Relaxed point defects in Ge (Fd-3m)

Each is one defect in a periodic cell, named by the atoms that it adds and removes. Nearby atoms may have rearranged, and its site needn't be the most stable one. Unless it was free, the lattice is the bulk crystal's, which may come from another functional.

Hf in place of one Ge atom (Ge53Hf), loosely relaxed in r2SCAN:
54
Lattice="8.5096 -8.5096 0 8.5096 0 8.5096 0 -8.5096 8.5096" pbc="T T T"
Hf 8.068 -8.952 1.939
Ge 7.924 -6.323 1.987
Ge 2.185 -0.592 1.993
Ge 4.999 -3.513 2.12
Ge 3.567 -4.942 3.521
Ge 9.361 -10.688 3.569
Ge 6.339 -7.647 3.57
Ge 10.664 -6.356 4.916
Ge 7.814 -9.203 4.956
Ge 4.885 -6.332 5.048
Ge 2.177 -3.622 5.047
Ge 7.825 -3.492 4.968
Ge 5.021 -0.684 4.967
Ge 6.383 -10.632 6.344
Ge 9.254 -13.548 6.444
Ge 12.094 -10.613 6.375
Ge 3.467 -7.761 6.443
Ge 9.255 -7.765 6.356
Ge 6.405 -4.926 6.377
Ge 7.834 -12.032 7.741
Ge 4.98 -9.185 7.742
Ge 10.661 -9.197 7.777
Ge 7.819 -6.361 7.777
Ge 13.531 -6.342 7.75
Ge 4.883 -3.625 7.802
Ge 10.678 -3.492 7.752
Ge 8.106 -0.409 7.785
Ge 1.816 -6.688 8.006
Ge 14.929 -10.6 8.977
Ge 11.932 -13.593 9.141
Ge 6.413 -13.421 9.195
Ge 3.595 -10.61 9.199
Ge 9.238 -10.621 9.194
Ge 6.394 -7.782 9.193
Ge 12.099 -7.752 9.173
Ge 9.265 -4.924 9.172
Ge 10.656 -12.064 10.583
Ge 7.828 -9.189 10.599
Ge 13.502 -9.194 10.586
Ge 4.949 -6.364 10.582
Ge 10.661 -6.358 10.601
Ge 7.818 -3.522 10.581
Ge 14.896 -13.453 11.989
Ge 6.42 -10.601 12.046
Ge 12.079 -10.628 11.99
Ge 9.246 -7.772 12.03
Ge 12.097 -16.313 12.052
Ge 9.219 -13.431 12.051
Ge 13.489 -12.04 13.408
Ge 10.698 -9.189 13.412
Ge 7.829 -6.32 13.412
Ge 14.973 -16.272 14.867
Ge 12.081 -13.449 14.861
Ge 9.259 -10.561 14.868

Hf in place of one Ge atom (Ge53Hf, charge +2), loosely relaxed in r2SCAN:
54
Lattice="8.5096 -8.5096 0 8.5096 0 8.5096 0 -8.5096 8.5096" pbc="T T T"
Hf 9 -8.019 1.306
Ge 4.966 -3.542 2.15
Ge 7.579 -6.035 2.222
Ge 2.476 -0.929 2.221
Ge 9.258 -10.663 3.508
Ge 6.35 -7.756 3.513
Ge 3.525 -4.979 3.522
Ge 7.836 -9.18 4.894
Ge 10.638 -6.386 4.92
Ge 4.899 -6.374 5.023
Ge 2.131 -3.607 5.022
Ge 7.787 -3.5 5.008
Ge 5.015 -0.723 5.012
Ge 6.407 -10.608 6.289
Ge 9.231 -7.788 6.339
Ge 9.227 -13.548 6.447
Ge 12.056 -10.64 6.365
Ge 6.378 -4.962 6.366
Ge 3.466 -7.784 6.452
Ge 7.82 -12.003 7.734
Ge 5.012 -9.196 7.736
Ge 13.446 -6.386 7.748
Ge 10.636 -3.581 7.747
Ge 10.634 -9.209 7.772
Ge 7.81 -6.385 7.773
Ge 4.928 -3.579 7.799
Ge 7.835 -0.684 7.79
Ge 1.939 -6.56 8.013
Ge 6.306 -13.371 9.079
Ge 3.646 -10.714 9.077
Ge 12.007 -13.519 9.181
Ge 9.223 -10.623 9.19
Ge 14.881 -10.649 9.158
Ge 6.396 -7.796 9.192
Ge 12.05 -7.792 9.184
Ge 9.227 -4.971 9.186
Ge 10.665 -12.018 10.601
Ge 7.814 -9.206 10.615
Ge 13.474 -9.206 10.593
Ge 5 -6.354 10.6
Ge 10.624 -6.396 10.619
Ge 7.81 -3.546 10.593
Ge 14.918 -13.461 12.041
Ge 6.405 -10.616 12.032
Ge 12.068 -10.607 12.04
Ge 12.149 -16.286 12.061
Ge 9.247 -13.386 12.059
Ge 9.217 -7.802 12.053
Ge 13.482 -12.044 13.426
Ge 10.645 -9.205 13.473
Ge 7.812 -6.376 13.471
Ge 12.061 -13.473 14.826
Ge 14.92 -16.303 14.898
Ge 9.232 -10.619 14.893

Hf in place of one Ge atom (Ge53Hf, charge -2), relaxed in r2SCAN:
54
Lattice="8.5096 -8.5096 0 8.5096 0 8.5096 0 -8.5096 8.5096" pbc="T T T"
Ge 7.84 -6.521 1.989
Ge 2.004 -0.661 2.008
Ge 4.94 -3.573 2.13
Ge 9.256 -10.654 3.533
Ge 6.365 -7.765 3.533
Ge 3.522 -4.988 3.57
Ge 7.781 -9.239 4.907
Ge 10.626 -6.419 4.924
Ge 4.906 -6.429 4.997
Ge 2.085 -3.6 4.997
Ge 7.757 -3.489 5.076
Ge 5.043 -0.773 5.093
Ge 9.204 -13.578 6.425
Ge 6.361 -10.656 6.352
Ge 12.035 -10.701 6.425
Ge 3.435 -7.82 6.423
Ge 9.193 -7.83 6.359
Ge 6.324 -4.99 6.415
Ge 7.767 -12.097 7.753
Ge 4.915 -9.253 7.756
Ge 10.619 -9.229 7.795
Ge 1.602 -6.908 7.832
Ge 7.783 -6.408 7.794
Ge 13.477 -6.38 7.752
Ge 10.634 -3.546 7.754
Ge 4.985 -3.535 7.885
Ge 8.174 -0.329 7.944
Ge 11.9 -13.571 8.99
Ge 15.046 -10.486 9.068
Ge 6.373 -13.496 9.242
Ge 3.519 -10.652 9.244
Ge 9.16 -10.652 9.193
Ge 6.343 -7.849 9.201
Ge 12.065 -7.8 9.203
Ge 9.212 -4.959 9.203
Hf 10.488 -15.043 10.516
Ge 10.61 -12 10.563
Ge 7.774 -9.231 10.622
Ge 13.532 -9.223 10.574
Ge 4.975 -6.428 10.594
Ge 10.62 -6.397 10.618
Ge 7.792 -3.491 10.575
Ge 14.881 -13.459 11.961
Ge 12.073 -10.634 11.966
Ge 12.191 -16.458 12.1
Ge 9.104 -13.339 12.064
Ge 6.372 -10.659 12.067
Ge 9.2 -7.813 12.06
Ge 13.461 -12.065 13.394
Ge 10.66 -9.263 13.416
Ge 7.755 -6.35 13.415
Ge 12.045 -13.48 14.84
Ge 14.987 -16.309 14.942
Ge 9.215 -10.548 14.944

Hf in place of one Ge atom (Ge53Hf, charge -4), relaxed in r2SCAN:
54
Lattice="8.5096 -8.5096 0 8.5096 0 8.5096 0 -8.5096 8.5096" pbc="T T T"
Ge 7.878 -6.604 1.843
Ge 1.908 -0.642 1.854
Ge 5.049 -3.462 2.193
Ge 9.34 -10.609 3.549
Ge 6.414 -7.674 3.549
Ge 3.612 -4.901 3.618
Ge 7.815 -9.202 4.895
Ge 10.61 -6.41 4.861
Ge 5.039 -6.312 5.037
Ge 2.203 -3.467 5.032
Ge 7.943 -3.496 5.067
Ge 5.026 -0.552 5.076
Ge 6.396 -10.617 6.349
Ge 9.278 -13.448 6.372
Ge 9.22 -7.797 6.377
Ge 3.556 -7.744 6.377
Ge 12.159 -10.6 6.483
Ge 6.409 -4.862 6.49
Ge 6.977 -1.523 6.872
Ge 7.799 -12.052 7.775
Ge 4.957 -9.221 7.778
Ge 10.64 -9.204 7.811
Ge 1.886 -6.609 7.799
Ge 7.807 -6.383 7.813
Ge 10.765 -3.615 7.85
Ge 13.415 -6.25 7.852
Ge 5.09 -3.412 8.05
Ge 11.972 -13.555 9.045
Ge 9.224 -10.647 9.244
Ge 6.365 -7.798 9.247
Ge 6.405 -13.433 9.297
Ge 3.58 -10.625 9.296
Ge 12.05 -7.768 9.264
Ge 9.248 -4.978 9.266
Ge 15.303 -10.234 9.488
Ge 10.615 -12.171 10.598
Ge 4.842 -6.404 10.599
Ge 7.799 -9.219 10.666
Ge 13.48 -9.16 10.704
Ge 10.668 -6.354 10.72
Ge 7.857 -3.548 10.706
Ge 11.947 -16.428 11.979
Ge 9.102 -13.586 11.974
Ge 14.841 -13.493 11.991
Ge 12.037 -10.686 11.991
Ge 9.222 -7.796 12.116
Ge 6.433 -10.579 12.215
Ge 13.465 -12.065 13.441
Ge 10.704 -9.239 13.461
Ge 7.787 -6.307 13.459
Ge 12.023 -13.511 14.848
Ge 15.037 -16.081 15.142
Ge 9.428 -10.527 15.121
Hf 8.537 -8.49 16.945

Hf in place of one Ge atom (Ge53Hf, charge -3, atomic moments summing to 0.5 μB), loosely relaxed in r2SCAN:
54
Lattice="8.5096 -8.5096 0 8.5096 0 8.5096 0 -8.5096 8.5096" pbc="T T T"
Ge 7.867 -6.562 1.904
Ge 1.94 -0.654 1.904
Ge 5.035 -3.474 2.194
Ge 9.334 -10.631 3.571
Ge 6.395 -7.679 3.572
Ge 3.596 -4.916 3.595
Ge 7.814 -9.205 4.903
Ge 10.615 -6.404 4.894
Ge 5.022 -6.301 5.029
Ge 2.206 -3.492 5.026
Ge 7.913 -3.532 5.022
Ge 4.971 -0.592 5.021
Ge 6.399 -10.618 6.348
Ge 9.265 -13.455 6.376
Ge 3.562 -7.753 6.372
Ge 9.216 -7.803 6.377
Ge 12.133 -10.619 6.473
Ge 6.399 -4.882 6.48
Ge 6.901 -1.601 7.083
Ge 7.804 -12.044 7.772
Ge 4.967 -9.217 7.771
Ge 10.636 -9.209 7.802
Ge 1.926 -6.583 7.81
Ge 7.806 -6.386 7.803
Ge 13.456 -6.286 7.833
Ge 10.729 -3.57 7.829
Ge 5.087 -3.414 8.024
Hf 8.587 -16.94 8.528
Ge 11.991 -13.541 9.073
Ge 9.22 -10.639 9.234
Ge 6.375 -7.802 9.233
Ge 12.059 -7.778 9.233
Ge 9.241 -4.967 9.233
Ge 6.408 -13.427 9.274
Ge 3.586 -10.619 9.271
Ge 15.421 -10.113 9.663
Ge 10.62 -12.142 10.591
Ge 4.875 -6.402 10.592
Ge 7.804 -9.214 10.654
Ge 13.459 -9.147 10.724
Ge 10.67 -6.352 10.675
Ge 7.869 -3.568 10.72
Ge 11.953 -16.386 11.974
Ge 9.146 -13.57 11.978
Ge 14.84 -13.493 12.005
Ge 12.04 -10.689 12.005
Ge 9.232 -7.787 12.076
Ge 6.434 -10.579 12.189
Ge 10.698 -9.218 13.443
Ge 7.804 -6.321 13.444
Ge 13.472 -12.059 13.451
Ge 12.038 -13.494 14.855
Ge 14.972 -16.176 15.013
Ge 9.351 -10.555 15.017

Hf in place of one Ge atom (Ge53Hf, charge -1, atomic moments summing to 0.6 μB), relaxed in r2SCAN:
54
Lattice="8.5096 -8.5096 0 8.5096 0 8.5096 0 -8.5096 8.5096" pbc="T T T"
Ge 7.813 -6.495 1.991
Ge 2.021 -0.695 2
Ge 4.934 -3.578 2.135
Ge 9.255 -10.653 3.546
Ge 6.364 -7.76 3.546
Ge 3.515 -4.992 3.568
Ge 7.787 -9.229 4.913
Ge 4.895 -6.422 5.003
Ge 10.633 -6.393 4.962
Ge 2.088 -3.61 5.003
Ge 7.743 -3.481 5.071
Ge 5.037 -0.773 5.074
Ge 9.187 -13.587 6.414
Ge 12.036 -10.692 6.412
Ge 6.37 -10.645 6.353
Ge 3.427 -7.83 6.414
Ge 9.194 -7.826 6.367
Ge 6.327 -4.986 6.41
Ge 7.766 -12.1 7.754
Ge 4.913 -9.252 7.757
Ge 10.624 -9.231 7.793
Ge 7.786 -6.397 7.794
Ge 13.475 -6.389 7.754
Ge 10.628 -3.546 7.756
Ge 1.621 -6.883 7.853
Ge 5.017 -3.495 7.867
Ge 8.141 -0.364 7.921
Ge 11.953 -13.566 8.97
Ge 15.05 -10.476 9.103
Ge 6.36 -13.491 9.229
Ge 3.526 -10.663 9.231
Ge 9.176 -10.669 9.187
Ge 6.346 -7.843 9.189
Ge 12.062 -7.801 9.203
Ge 9.215 -4.959 9.203
Hf 10.461 -15.071 10.529
Ge 10.625 -12.045 10.582
Ge 7.782 -9.236 10.611
Ge 13.527 -9.211 10.582
Ge 4.968 -6.4 10.592
Ge 10.62 -6.398 10.613
Ge 7.806 -3.491 10.579
Ge 14.887 -13.45 11.968
Ge 6.37 -10.655 12.049
Ge 12.077 -10.639 11.969
Ge 9.2 -7.818 12.045
Ge 12.161 -16.441 12.104
Ge 9.096 -13.368 12.093
Ge 13.472 -12.055 13.403
Ge 10.649 -9.269 13.406
Ge 7.751 -6.367 13.404
Ge 14.97 -16.315 14.928
Ge 12.065 -13.464 14.855
Ge 9.212 -10.56 14.932
